Relaxed surfaces of PtAu5Nb7Pd14 (Cm)

Miller indices refer to the conventional cell with roughly a = 4.9 Å, b = 8.5 Å, c = 20.8 Å, beta = 91.3°. A slab's termination, or an adsorbate's site, needn't be the most stable one. Unless it was free, the lattice is the bulk crystal's, which may come from another functional.

A (001) slab (5 Au, 7 Nb, 14 Pd and 1 Pt atoms), relaxed in RPBE with the first 15 atoms held:
27
Lattice="4.9364 0 0 2.4682 4.291 0 0 0 33.4848" pbc="T T F"
Au 1.66 1.425 6.078
Au 4.128 2.866 6.078
Pt 4.066 0 6.284
Nb 2.673 0 8.467
Pd 5.077 1.415 8.587
Pd 2.608 2.876 8.587
Pd 3.18 1.405 10.827
Pd 5.649 2.886 10.827
Nb 0.705 0 10.886
Nb 3.984 0 13.168
Pd 1.511 1.423 13.163
Pd 3.98 2.868 13.163
Nb 2.3 0 15.474
Pd 4.764 1.42 15.486
Pd 2.295 2.871 15.486
Nb 0.578 0 17.81
Pd 3.051 1.42 17.804
Pd 5.519 2.871 17.804
Nb 3.834 0 20.114
Pd 1.373 1.407 20.134
Pd 3.841 2.884 20.134
Nb 2.024 0 22.439
Pd 4.53 1.425 22.391
Pd 2.062 2.866 22.391
Au 0.408 0 24.839
Au 2.847 1.417 24.866
Au 5.315 2.874 24.866

A (001) slab with H added as an adsorbate (15 Au, 1 H, 21 Nb, 42 Pd and 3 Pt atoms), relaxed in RPBE with the first 45 atoms held:
82
Lattice="7.4047 4.291 0 -7.4047 4.291 0 0 0 33.4848" pbc="T T F"
Au -2.072 1.416 6.127
Au -4.54 2.875 6.127
Au 0.396 2.875 6.127
Au -4.54 5.707 6.127
Au 0.396 5.707 6.127
Au -2.072 7.166 6.127
Au -6.979 4.291 6.153
Au -2.043 4.291 6.153
Au 2.894 4.291 6.153
Pd -0.393 1.425 8.598
Pd -2.861 2.866 8.598
Pd 2.076 2.866 8.598
Nb -5.364 4.291 8.558
Nb -0.428 4.291 8.558
Nb 4.509 4.291 8.558
Pd -2.861 5.716 8.598
Pd 2.076 5.716 8.598
Pd -0.393 7.157 8.598
Pd 1.377 1.415 10.854
Pd -1.091 2.876 10.854
Pd 3.846 2.876 10.854
Nb -3.556 4.291 10.883
Nb 1.38 4.291 10.883
Nb 6.317 4.291 10.883
Pd -1.091 5.707 10.854
Pd 3.846 5.707 10.854
Pd 1.377 7.167 10.854
Pd -1.893 1.42 13.187
Pd -4.361 2.871 13.187
Pd 0.575 2.871 13.187
Nb -6.843 4.291 13.171
Nb -1.906 4.291 13.171
Nb 3.03 4.291 13.171
Pd -4.361 5.711 13.187
Pd 0.575 5.711 13.187
Pd -1.893 7.162 13.187
Pd -0.173 1.42 15.499
Pd -2.641 2.871 15.499
Pd 2.295 2.871 15.499
Nb -5.104 4.291 15.51
Nb -0.168 4.291 15.51
Nb 4.769 4.291 15.51
Pd -2.641 5.711 15.499
Pd 2.295 5.711 15.499
Pd -0.173 7.162 15.499
Pd 1.509 1.422 17.826
Pd -0.961 2.87 17.826
Pd 3.981 2.87 17.819
Nb -3.431 4.291 17.805
Nb 1.502 4.291 17.805
Nb 6.445 4.291 17.813
Pd -0.961 5.713 17.826
Pd 3.981 5.712 17.819
Pd 1.509 7.16 17.826
Nb -6.677 4.291 20.112
Nb -1.744 4.291 20.114
Nb 3.19 4.291 20.09
Pd -1.74 1.398 20.163
Pd -4.205 2.891 20.151
Pd 0.727 2.893 20.165
Pd -4.205 5.691 20.151
Pd 0.727 5.689 20.165
Pd -1.74 7.184 20.163
Pd 0.16 1.42 22.409
Pd -2.299 2.892 22.417
Pd 2.643 2.876 22.388
Pd -2.299 5.69 22.417
Pd 2.643 5.706 22.388
Pd 0.16 7.162 22.409
Nb -4.723 4.291 22.489
Nb 0.226 4.291 22.547
Nb 5.16 4.291 22.529
Pt -3.22 4.291 24.732
Pt 1.657 4.291 24.685
Pt 6.591 4.291 24.691
Au 1.725 1.429 24.844
Au 1.725 7.153 24.844
Au 4.202 2.872 24.888
Au 4.202 5.711 24.888
Au -0.729 2.867 24.955
Au -0.729 5.715 24.955
H -3.822 4.291 26.208

A (001) slab with OH added as an adsorbate (15 Au, 1 H, 21 Nb, 1 O, 42 Pd and 3 Pt atoms), relaxed in RPBE with the first 45 atoms held:
83
Lattice="7.4047 4.291 0 -7.4047 4.291 0 0 0 33.4848" pbc="T T F"
Au -2.072 1.416 6.127
Au -4.54 2.875 6.127
Au 0.396 2.875 6.127
Au -4.54 5.707 6.127
Au 0.396 5.707 6.127
Au -2.072 7.166 6.127
Au -6.979 4.291 6.153
Au -2.043 4.291 6.153
Au 2.894 4.291 6.153
Pd -0.393 1.425 8.598
Pd -2.861 2.866 8.598
Pd 2.076 2.866 8.598
Nb -5.364 4.291 8.558
Nb -0.428 4.291 8.558
Nb 4.509 4.291 8.558
Pd -2.861 5.716 8.598
Pd 2.076 5.716 8.598
Pd -0.393 7.157 8.598
Pd 1.377 1.415 10.854
Pd -1.091 2.876 10.854
Pd 3.846 2.876 10.854
Nb -3.556 4.291 10.883
Nb 1.38 4.291 10.883
Nb 6.317 4.291 10.883
Pd -1.091 5.707 10.854
Pd 3.846 5.707 10.854
Pd 1.377 7.167 10.854
Pd -1.893 1.42 13.187
Pd -4.361 2.871 13.187
Pd 0.575 2.871 13.187
Nb -6.843 4.291 13.171
Nb -1.906 4.291 13.171
Nb 3.03 4.291 13.171
Pd -4.361 5.711 13.187
Pd 0.575 5.711 13.187
Pd -1.893 7.162 13.187
Pd -0.173 1.42 15.499
Pd -2.641 2.871 15.499
Pd 2.295 2.871 15.499
Nb -5.104 4.291 15.51
Nb -0.168 4.291 15.51
Nb 4.769 4.291 15.51
Pd -2.641 5.711 15.499
Pd 2.295 5.711 15.499
Pd -0.173 7.162 15.499
Pd 1.497 1.422 17.828
Pd -0.966 2.87 17.819
Pd 3.968 2.87 17.822
Nb -3.445 4.292 17.8
Nb 1.494 4.292 17.807
Nb 6.436 4.292 17.812
Pd -0.966 5.715 17.82
Pd 3.969 5.714 17.821
Pd 1.498 7.16 17.827
Nb -6.705 4.29 20.118
Nb -1.77 4.292 20.083
Nb 3.17 4.293 20.097
Pd -1.758 1.399 20.153
Pd -4.228 2.894 20.156
Pd 0.702 2.892 20.167
Pd -4.229 5.689 20.156
Pd 0.701 5.698 20.171
Pd -1.761 7.186 20.156
Pd 0.141 1.398 22.431
Pd -2.324 2.874 22.38
Pd 2.605 2.877 22.386
Pd -2.321 5.702 22.38
Pd 2.602 5.71 22.391
Pd 0.134 7.188 22.445
Nb -4.72 4.291 22.533
Nb 0.205 4.291 22.511
Nb 5.147 4.295 22.511
Pt -3.302 4.284 24.691
Pt 1.629 4.291 24.683
Pt 6.615 4.283 24.749
Au 4.149 2.849 24.816
Au 4.149 5.719 24.826
Au 1.709 1.425 24.922
Au -0.766 2.889 24.852
Au -0.768 5.705 24.875
Au 1.711 7.156 24.936
O 6.345 4.516 26.776
H 6.06 3.664 27.15

A (001) slab with OH added as an adsorbate (15 Au, 1 H, 21 Nb, 1 O, 42 Pd and 3 Pt atoms), relaxed in RPBE with the first 45 atoms held:
83
Lattice="7.4047 4.291 0 -7.4047 4.291 0 0 0 33.4848" pbc="T T F"
Au 1.66 1.425 6.078
Au -0.808 2.866 6.078
Au 4.128 2.866 6.078
Au -0.808 5.716 6.078
Au 4.128 5.716 6.078
Au 1.66 7.157 6.078
Pt -3.338 4.291 6.284
Pt 1.598 4.291 6.284
Pt 6.535 4.291 6.284
Nb -4.731 4.291 8.467
Nb 0.205 4.291 8.467
Nb 5.141 4.291 8.467
Pd 0.14 1.415 8.587
Pd -2.328 2.876 8.587
Pd 2.608 2.876 8.587
Pd -2.328 5.706 8.587
Pd 2.608 5.706 8.587
Pd 0.14 7.167 8.587
Pd -1.756 1.405 10.827
Pd -4.224 2.886 10.827
Pd 0.712 2.886 10.827
Pd -4.224 5.696 10.827
Pd 0.712 5.696 10.827
Pd -1.756 7.177 10.827
Nb -6.7 4.291 10.886
Nb -1.763 4.291 10.886
Nb 3.173 4.291 10.886
Pd 1.511 1.423 13.163
Pd -0.957 2.868 13.163
Pd 3.98 2.868 13.163
Nb -3.421 4.291 13.168
Nb 1.516 4.291 13.168
Nb 6.452 4.291 13.168
Pd -0.957 5.714 13.163
Pd 3.98 5.714 13.163
Pd 1.511 7.159 13.163
Pd -0.173 1.42 15.486
Pd -2.641 2.871 15.486
Pd 2.295 2.871 15.486
Nb -5.104 4.291 15.474
Nb -0.168 4.291 15.474
Nb 4.769 4.291 15.474
Pd -2.641 5.711 15.486
Pd 2.295 5.711 15.486
Pd -0.173 7.162 15.486
Pd -1.876 1.421 17.806
Pd -4.344 2.875 17.806
Pd 0.594 2.872 17.807
Nb -6.816 4.292 17.817
Nb -1.873 4.293 17.807
Nb 3.063 4.291 17.804
Pd -4.345 5.713 17.804
Pd 0.596 5.714 17.808
Pd -1.874 7.163 17.806
Pd 1.391 1.409 20.146
Pd -1.076 2.883 20.135
Pd 3.853 2.877 20.138
Nb -3.546 4.299 20.105
Nb 1.389 4.293 20.108
Nb 6.321 4.291 20.114
Pd -1.077 5.703 20.142
Pd 3.854 5.697 20.131
Pd 1.394 7.182 20.145
Pd -0.409 1.42 22.397
Pd -2.886 2.896 22.37
Pd 2.051 2.873 22.396
Nb -0.459 4.293 22.441
Nb 4.489 4.269 22.44
Pd -2.868 5.748 22.426
Pd 2.075 5.723 22.386
Pd -0.401 7.17 22.407
Nb -5.411 4.301 22.496
Au -2.089 1.459 24.773
Au -2.036 4.308 24.845
Au 2.891 4.301 24.828
Au 0.407 5.677 24.788
Au -4.532 2.883 24.866
Au 0.389 2.865 24.866
Au -6.946 4.294 24.911
Au -4.531 5.724 24.873
Au -2.084 7.187 24.913
O -0.777 7.775 26.777
H 6.161 4.224 27.204
